Relaxed structures from a DFT study of MoO2Cl2 adsorbed on chlorinated rutile TiO2(110), with 2.6 terminal Cl and 2.6 bridging Cl per nm²

They can include metastable forms and reference structures, such as a clean host or a free molecule. Learned potentials proposed many of the starting structures, and made any amorphous part.

A slab (Cl8H12MoO77Ti36), relaxed in r2SCAN+rVV10 with the first 54 atoms held:
134
Lattice="10.9719 0 0 3.3121 10.4601 0 0 0 32" pbc="T T F"
H 0.694 0.504 5
H 3.074 2.247 5
H 5.455 3.991 5
H 7.835 5.734 5
H 10.216 7.477 5
H 12.597 9.221 5
H 6.2 1.511 5.433
O 2.484 1.582 5.391
O 4.865 3.325 5.391
H 8.581 3.255 5.433
H 10.962 4.998 5.433
O 7.245 5.068 5.391
H 2.371 6.741 5.433
O 9.626 6.812 5.391
H 4.751 8.485 5.433
O 12.007 8.555 5.391
H 7.132 10.228 5.433
O 3.415 10.299 5.391
O 6.676 0.872 6.001
O 9.057 2.615 6.001
O 11.438 4.358 6.001
O 2.846 6.102 6.001
O 5.227 7.845 6.001
O 7.608 9.588 6.001
Ti 0 0 7.27
Ti 5.486 0 7.27
O 9.032 0.152 7.27
O 4.321 1.591 7.27
Ti 2.381 1.743 7.27
Ti 7.867 1.743 7.27
O 11.413 1.895 7.27
O 6.701 3.335 7.27
Ti 4.761 3.487 7.27
Ti 10.247 3.487 7.27
O 2.821 3.639 7.27
O 9.082 5.078 7.27
Ti 1.656 5.23 7.27
Ti 7.142 5.23 7.27
O 5.202 5.382 7.27
O 11.463 6.821 7.27
Ti 4.037 6.973 7.27
Ti 9.523 6.973 7.27
O 7.583 7.125 7.27
O 2.871 8.565 7.27
Ti 6.417 8.717 7.27
Ti 11.903 8.717 7.27
O 9.963 8.869 7.27
O 5.252 10.308 7.27
O 6.676 0.872 8.538
O 9.057 2.615 8.538
O 11.438 4.358 8.538
O 2.846 6.102 8.538
O 5.227 7.845 8.538
O 7.608 9.588 8.538
O 0.027 -0.001 9.278
O 2.407 1.738 9.306
O 4.762 3.455 9.29
O 7.163 5.217 9.272
O 9.553 6.975 9.284
O 11.916 8.708 9.284
Ti 5.909 4.31 10.44
Ti 13.111 9.578 10.398
O 8.628 0.713 10.533
Ti 1.281 0.917 10.509
O 10.998 2.454 10.54
Ti 9.072 2.623 10.546
O 7.138 2.752 10.542
O 2.417 4.201 10.537
O 9.506 4.49 10.538
O 4.801 5.946 10.523
Ti 2.858 6.095 10.547
Ti 8.37 6.124 10.473
O 11.896 6.246 10.534
O 7.181 7.688 10.526
O 3.299 7.989 10.536
O 9.565 9.438 10.542
Ti 7.611 9.59 10.52
O 5.687 9.73 10.541
Ti 6.697 0.851 10.566
O 4.764 1.009 10.566
Ti 11.465 4.345 10.592
Ti 5.236 7.832 10.639
Ti 10.687 7.794 10.617
Ti 3.595 2.616 10.722
O 4.799 3.498 11.83
O 7.168 5.215 11.763
O 9.53 6.958 11.809
O 11.922 8.722 11.819
O 3.309 10.447 11.806
O 2.385 1.725 11.852
O 11.467 4.361 12.503
O 2.854 6.085 12.494
O 5.233 7.843 12.537
O 7.61 9.571 12.498
O 6.712 0.875 12.573
O 9.07 2.595 12.564
Ti 7.16 5.223 13.529
Ti 3.333 10.445 13.603
Ti 7.893 1.754 13.674
Ti 11.872 8.716 13.653
O 11.419 1.869 13.838
O 6.751 3.345 13.832
Ti 10.41 3.573 13.85
O 9.079 5.069 13.825
O 5.26 5.394 13.769
Ti 3.938 6.897 13.778
O 7.581 7.083 13.809
O 2.874 8.566 13.822
Ti 6.476 8.743 13.798
O 9.977 8.857 13.826
O 5.233 10.278 13.827
O 9.045 0.146 13.854
O 4.348 1.605 13.861
O 2.86 3.608 13.868
O 11.46 6.846 13.854
Ti 8.687 10.399 13.869
Ti 2.388 1.737 14.031
Ti 4.79 3.515 14.006
Ti 1.695 5.238 13.968
Ti 9.523 6.944 14.029
O 11.474 4.369 15.036
O 2.869 6.121 15.017
O 7.59 9.561 14.988
Cl 6.655 0.808 15.648
Cl 9.097 2.667 15.646
Cl 5.293 7.769 15.645
O 11.975 8.733 15.904
O 14.188 10.267 16.006
Cl 2.332 1.647 16.249
Cl 4.918 3.725 16.222
Cl 9.433 6.931 16.256
Mo 13.089 9.431 16.981
Cl 3.091 7.839 18.176
Cl 8.773 0.367 18.383

A slab (Cl8H12MoO77Ti36), relaxed in r2SCAN+rVV10 with the first 54 atoms held:
134
Lattice="10.9719 0 0 3.3121 10.4601 0 0 0 32" pbc="T T F"
H 0.694 0.504 5
H 3.074 2.247 5
H 5.455 3.991 5
H 7.835 5.734 5
H 10.216 7.477 5
H 12.597 9.221 5
H 6.2 1.511 5.433
O 2.484 1.582 5.391
O 4.865 3.325 5.391
H 8.581 3.255 5.433
H 10.962 4.998 5.433
O 7.245 5.068 5.391
H 2.371 6.741 5.433
O 9.626 6.812 5.391
H 4.751 8.485 5.433
O 12.007 8.555 5.391
H 7.132 10.228 5.433
O 3.415 10.299 5.391
O 6.676 0.872 6.001
O 9.057 2.615 6.001
O 11.438 4.358 6.001
O 2.846 6.102 6.001
O 5.227 7.845 6.001
O 7.608 9.588 6.001
Ti 0 0 7.27
Ti 5.486 0 7.27
O 9.032 0.152 7.27
O 4.321 1.591 7.27
Ti 2.381 1.743 7.27
Ti 7.867 1.743 7.27
O 11.413 1.895 7.27
O 6.701 3.335 7.27
Ti 4.761 3.487 7.27
Ti 10.247 3.487 7.27
O 2.821 3.639 7.27
O 9.082 5.078 7.27
Ti 1.656 5.23 7.27
Ti 7.142 5.23 7.27
O 5.202 5.382 7.27
O 11.463 6.821 7.27
Ti 4.037 6.973 7.27
Ti 9.523 6.973 7.27
O 7.583 7.125 7.27
O 2.871 8.565 7.27
Ti 6.417 8.717 7.27
Ti 11.903 8.717 7.27
O 9.963 8.869 7.27
O 5.252 10.308 7.27
O 6.676 0.872 8.538
O 9.057 2.615 8.538
O 11.438 4.358 8.538
O 2.846 6.102 8.538
O 5.227 7.845 8.538
O 7.608 9.588 8.538
O 2.423 1.746 9.296
O 4.767 3.458 9.296
O 7.163 5.215 9.272
O 9.559 6.977 9.291
O 11.903 8.697 9.289
O 3.336 10.453 9.271
Ti 8.363 6.11 10.418
Ti 13.102 9.566 10.413
O 8.629 0.712 10.529
Ti 1.288 0.913 10.469
O 10.998 2.45 10.527
O 7.138 2.752 10.545
O 2.419 4.202 10.537
Ti 5.898 4.297 10.468
O 9.505 4.492 10.539
O 4.803 5.946 10.521
O 11.893 6.246 10.544
O 7.185 7.686 10.524
O 3.302 7.99 10.533
Ti 7.619 9.576 10.53
O 5.689 9.73 10.537
Ti 6.69 0.857 10.57
O 4.766 1.008 10.572
Ti 9.078 2.612 10.55
Ti 11.461 4.346 10.59
Ti 2.868 6.087 10.554
Ti 10.741 7.826 10.635
O 9.567 9.435 10.55
Ti 3.591 2.611 10.73
Ti 5.236 7.834 10.652
O 2.38 1.719 11.838
O 4.8 3.499 11.839
O 7.165 5.227 11.77
O 9.521 6.957 11.826
O 11.934 8.723 11.826
O 3.317 10.453 11.766
O 11.465 4.34 12.493
O 2.873 6.086 12.495
O 5.239 7.832 12.541
O 7.608 9.562 12.505
O 6.715 0.88 12.578
O 9.065 2.592 12.563
Ti 7.149 5.232 13.537
Ti 3.345 10.451 13.532
Ti 7.879 1.772 13.688
O 11.418 1.862 13.822
O 9.075 5.061 13.816
O 5.251 5.391 13.808
O 11.458 6.823 13.779
Ti 3.931 6.91 13.811
Ti 9.581 6.929 13.783
O 7.579 7.076 13.84
O 2.905 8.594 13.821
Ti 6.493 8.714 13.82
Ti 11.896 8.762 13.779
O 9.983 8.854 13.788
O 5.23 10.274 13.816
O 9.078 0.158 13.853
O 4.344 1.597 13.875
O 6.746 3.345 13.852
O 2.858 3.599 13.871
Ti 10.404 3.561 13.858
Ti 1.704 5.212 13.938
Ti 8.692 10.396 13.878
Ti 2.387 1.706 14.042
Ti 4.779 3.514 14.044
O 11.476 4.373 15.022
O 2.83 6.132 15.019
O 7.596 9.555 14.998
Cl 6.683 0.778 15.646
Cl 9.119 2.641 15.648
Cl 5.244 7.817 15.663
O 11.926 8.609 15.759
Cl 2.25 1.598 16.248
Cl 4.883 3.683 16.249
Cl 9.527 6.96 16.218
Mo 11.736 7.87 17.35
Cl 11.834 5.712 18.018
Cl 2.787 8.392 18.188
O 10.728 8.8 18.288

A slab (Cl8H12MoO77Ti36), relaxed in r2SCAN+rVV10 with the first 54 atoms held:
134
Lattice="10.9719 0 0 3.3121 10.4601 0 0 0 32" pbc="T T F"
H 0.694 0.504 5
H 3.074 2.247 5
H 5.455 3.991 5
H 7.835 5.734 5
H 10.216 7.477 5
H 12.597 9.221 5
H 6.2 1.511 5.433
O 2.484 1.582 5.391
O 4.865 3.325 5.391
H 8.581 3.255 5.433
H 10.962 4.998 5.433
O 7.245 5.068 5.391
H 2.371 6.741 5.433
O 9.626 6.812 5.391
H 4.751 8.485 5.433
O 12.007 8.555 5.391
H 7.132 10.228 5.433
O 3.415 10.299 5.391
O 6.676 0.872 6.001
O 9.057 2.615 6.001
O 11.438 4.358 6.001
O 2.846 6.102 6.001
O 5.227 7.845 6.001
O 7.608 9.588 6.001
Ti 0 0 7.27
Ti 5.486 0 7.27
O 9.032 0.152 7.27
O 4.321 1.591 7.27
Ti 2.381 1.743 7.27
Ti 7.867 1.743 7.27
O 11.413 1.895 7.27
O 6.701 3.335 7.27
Ti 4.761 3.487 7.27
Ti 10.247 3.487 7.27
O 2.821 3.639 7.27
O 9.082 5.078 7.27
Ti 1.656 5.23 7.27
Ti 7.142 5.23 7.27
O 5.202 5.382 7.27
O 11.463 6.821 7.27
Ti 4.037 6.973 7.27
Ti 9.523 6.973 7.27
O 7.583 7.125 7.27
O 2.871 8.565 7.27
Ti 6.417 8.717 7.27
Ti 11.903 8.717 7.27
O 9.963 8.869 7.27
O 5.252 10.308 7.27
O 6.676 0.872 8.538
O 9.057 2.615 8.538
O 11.438 4.358 8.538
O 2.846 6.102 8.538
O 5.227 7.845 8.538
O 7.608 9.588 8.538
O 2.423 1.747 9.296
O 4.768 3.458 9.296
O 7.162 5.215 9.272
O 9.558 6.977 9.29
O 11.903 8.698 9.289
O 3.335 10.454 9.271
Ti 8.362 6.109 10.412
Ti 13.103 9.565 10.419
O 8.629 0.713 10.529
Ti 1.286 0.913 10.467
O 10.998 2.451 10.528
Ti 9.078 2.612 10.546
O 7.138 2.752 10.545
O 2.418 4.202 10.539
Ti 5.896 4.298 10.472
O 9.505 4.492 10.539
O 4.803 5.945 10.524
O 11.892 6.246 10.544
O 7.186 7.686 10.524
O 3.301 7.99 10.533
Ti 7.616 9.575 10.527
O 5.688 9.73 10.535
Ti 6.689 0.859 10.569
O 4.766 1.008 10.573
Ti 11.459 4.349 10.597
Ti 2.867 6.085 10.553
Ti 10.747 7.834 10.632
O 9.565 9.435 10.551
Ti 3.589 2.609 10.731
Ti 5.236 7.835 10.655
O 2.379 1.719 11.837
O 4.8 3.499 11.84
O 7.172 5.222 11.772
O 9.52 6.957 11.826
O 11.933 8.724 11.822
O 3.315 10.456 11.767
O 11.462 4.343 12.5
O 2.868 6.085 12.494
O 5.241 7.834 12.54
O 7.598 9.563 12.504
O 6.716 0.88 12.579
O 9.065 2.595 12.564
Ti 7.158 5.224 13.539
Ti 3.342 10.457 13.534
Ti 7.893 1.765 13.685
O 11.416 1.864 13.826
O 9.078 5.072 13.838
O 5.258 5.391 13.806
O 11.457 6.824 13.784
Ti 3.944 6.89 13.803
Ti 9.565 6.959 13.762
O 7.573 7.078 13.836
O 2.903 8.591 13.816
Ti 6.481 8.72 13.837
Ti 11.926 8.735 13.797
O 9.978 8.857 13.78
O 5.227 10.275 13.817
O 9.076 0.156 13.858
O 4.346 1.597 13.873
O 6.748 3.34 13.854
O 2.858 3.597 13.873
Ti 10.402 3.573 13.869
Ti 8.689 10.388 13.853
Ti 2.383 1.715 14.044
Ti 4.783 3.505 14.043
Ti 1.702 5.221 13.954
O 11.477 4.372 15.035
O 2.855 6.115 15.012
O 7.601 9.555 14.995
Cl 9.114 2.635 15.649
Cl 6.671 0.774 15.657
Cl 5.227 7.831 15.671
O 11.896 8.614 15.749
Cl 2.258 1.589 16.247
Cl 4.889 3.678 16.246
Cl 9.509 6.999 16.229
Mo 11.248 8.52 17.398
O 11.921 7.204 18.148
Cl 12.462 10.227 18.241
Cl 9.362 9.146 18.506
